Relaxed structures: P63/mmc Co(0001) on P21/m V2O5(001)

9 cells of Co(0001) on 2 of V2O5(001), with [2-1-10] along [010]; the film is strained by −2.5% and −4.1% in the plane and +3.6% along its normal. The learned potential PET-MAD placed the film on the substrate, for up to three pairs of terminations. DFT then relaxed up to 6 Å on each side of the interface, with the rest of the substrate held and the rest of the film rigid, and the same atoms of each slab alone.

The interface (Co54O60V24), relaxed in r2SCAN+rVV10:
138
Lattice="-7.0981 0 0 -3.549 -6.2482 0 0 0 46.08" pbc="T T F"
O -7.982 -4.368 6.699
O -4.433 -4.368 6.699
O -4.438 -0.365 8.081
O -0.889 -0.365 8.081
V -7.984 -4.764 8.203
V -4.435 -4.764 8.203
O -9.762 -4.739 8.816
O -6.213 -4.739 8.816
O -7.988 -2.866 8.945
O -4.439 -2.866 8.945
V -4.439 -1.341 9.501
V -0.89 -1.341 9.501
O -6.213 -1.039 9.962
O -2.664 -1.039 9.962
O -7.989 -5.428 10.444
O -4.439 -5.428 10.444
V -9.764 -5.114 10.889
V -6.215 -5.114 10.889
O -6.213 -3.585 11.418
O -2.664 -3.585 11.418
O -7.988 -1.719 11.59
O -4.439 -1.719 11.59
V -6.214 -1.681 12.194
V -2.665 -1.681 12.194
O -9.76 -6.097 12.32
O -6.211 -6.097 12.32
O -7.985 -4.295 13.691
O -4.436 -4.295 13.691
O -6.211 -2.102 13.701
O -2.662 -2.102 13.701
O -4.436 -0.3 15.072
O -0.887 -0.3 15.072
V -7.985 -4.694 15.216
V -4.436 -4.694 15.216
O -9.76 -4.689 15.816
O -6.211 -4.689 15.816
O -7.985 -2.823 15.97
O -4.436 -2.823 15.97
V -4.436 -1.274 16.502
V -0.887 -1.274 16.502
O -6.211 -0.961 16.973
O -2.662 -0.961 16.973
O -7.985 -5.398 17.416
O -4.436 -5.398 17.416
V -9.76 -5.086 17.887
V -6.211 -5.086 17.887
O -6.211 -3.537 18.418
O -2.662 -3.537 18.418
O -7.985 -1.671 18.573
O -4.436 -1.671 18.573
V -6.211 -1.665 19.173
V -2.662 -1.665 19.173
O -9.76 -6.059 19.317
O -6.211 -6.059 19.317
O -7.985 -4.258 20.688
O -4.436 -4.258 20.688
O -6.211 -2.064 20.698
O -2.662 -2.064 20.698
O -4.443 -0.266 22.086
O -0.881 -0.266 22.085
V -7.999 -4.578 22.211
V -4.422 -4.578 22.211
O -6.211 -4.671 22.82
O -2.662 -4.655 22.803
O -7.987 -2.767 22.961
O -4.435 -2.767 22.961
V -4.442 -1.205 23.463
V -0.881 -1.205 23.462
O -6.211 -0.966 24.039
O -2.662 -0.932 24.032
O -8.001 -5.404 24.461
O -4.421 -5.404 24.46
V -6.211 -5.071 24.823
V -9.76 -5.106 24.966
O -6.211 -3.539 25.368
O -2.662 -3.562 25.512
O -7.985 -1.648 25.585
O -4.437 -1.647 25.584
V -6.211 -1.719 25.984
V -2.662 -1.64 25.966
O -9.759 -6.048 26.418
O -6.21 -5.958 26.447
O -6.21 -2.42 27.716
O -2.666 -2.009 27.753
Co -6.211 -5.441 28.248
Co -7.388 -3.376 29.013
Co -5.036 -3.375 29.014
Co -2.663 -3.381 29.031
Co -8.539 -5.409 29.1
Co -3.885 -5.41 29.101
Co -6.213 -1.183 29.147
Co -3.841 -1.204 29.087
Co -1.486 -1.206 29.085
Co -7.37 -4.701 31.003
Co -5.054 -4.701 31.004
Co -8.574 -2.62 31.039
Co -3.851 -2.62 31.039
Co -2.662 -0.496 31.007
Co -9.761 -4.694 31.093
Co -6.212 -2.605 31.094
Co -7.398 -0.531 31.129
Co -5.026 -0.531 31.128
Co -8.572 -5.395 33.124
Co -3.846 -5.396 33.123
Co -7.395 -3.323 33.108
Co -5.024 -3.323 33.107
Co -3.835 -1.24 33.108
Co -1.485 -1.24 33.109
Co -6.209 -5.4 33.153
Co -2.66 -3.319 33.153
Co -6.208 -1.235 33.175
Co -9.759 -4.693 35.147
Co -7.393 -4.693 35.147
Co -5.027 -4.693 35.147
Co -8.576 -2.61 35.147
Co -6.21 -2.61 35.147
Co -3.844 -2.61 35.147
Co -7.393 -0.527 35.147
Co -5.027 -0.527 35.147
Co -2.661 -0.527 35.147
Co -8.576 -5.387 37.22
Co -6.21 -5.387 37.22
Co -3.844 -5.387 37.22
Co -7.393 -3.304 37.22
Co -5.027 -3.304 37.22
Co -2.661 -3.304 37.22
Co -6.21 -1.221 37.22
Co -3.844 -1.221 37.22
Co -1.478 -1.221 37.22
Co -9.759 -4.693 39.294
Co -7.393 -4.693 39.294
Co -5.027 -4.693 39.294
Co -8.576 -2.61 39.294
Co -6.21 -2.61 39.294
Co -3.844 -2.61 39.294
Co -7.393 -0.527 39.294
Co -5.027 -0.527 39.294
Co -2.661 -0.527 39.294

The strained slab of P63/mmc Co(0001) alone (Co54), relaxed in r2SCAN+rVV10:
54
Lattice="-7.0981 0 0 -3.549 -6.2482 0 0 0 24" pbc="T T F"
Co -8.581 -5.281 6.955
Co -6.215 -5.281 6.955
Co -3.849 -5.281 6.955
Co -7.398 -3.198 6.955
Co -5.032 -3.198 6.955
Co -2.666 -3.198 6.955
Co -6.215 -1.115 6.955
Co -3.849 -1.115 6.955
Co -1.483 -1.115 6.955
Co -7.397 -4.574 8.926
Co -5.031 -4.574 8.926
Co -2.665 -4.574 8.926
Co -6.214 -2.491 8.926
Co -3.848 -2.491 8.926
Co -1.482 -2.491 8.926
Co -5.031 -0.409 8.926
Co -2.665 -0.409 8.926
Co -0.299 -0.409 8.926
Co -8.579 -5.29 11.023
Co -6.213 -5.29 11.023
Co -3.847 -5.29 11.023
Co -7.396 -3.207 11.023
Co -5.03 -3.207 11.023
Co -2.664 -3.207 11.023
Co -6.213 -1.125 11.023
Co -3.847 -1.125 11.023
Co -1.481 -1.125 11.023
Co -7.397 -4.583 13.037
Co -5.031 -4.583 13.037
Co -2.665 -4.583 13.037
Co -6.214 -2.5 13.037
Co -3.848 -2.5 13.037
Co -1.482 -2.5 13.037
Co -5.031 -0.418 13.037
Co -2.665 -0.418 13.037
Co -0.299 -0.418 13.037
Co -8.58 -5.277 15.11
Co -6.214 -5.277 15.11
Co -3.848 -5.277 15.11
Co -7.397 -3.195 15.11
Co -5.031 -3.195 15.11
Co -2.665 -3.195 15.11
Co -6.214 -1.112 15.11
Co -3.848 -1.112 15.11
Co -1.482 -1.112 15.11
Co -7.397 -4.583 17.184
Co -5.031 -4.583 17.184
Co -2.665 -4.583 17.184
Co -6.214 -2.5 17.184
Co -3.848 -2.5 17.184
Co -1.482 -2.5 17.184
Co -5.031 -0.418 17.184
Co -2.665 -0.418 17.184
Co -0.299 -0.418 17.184
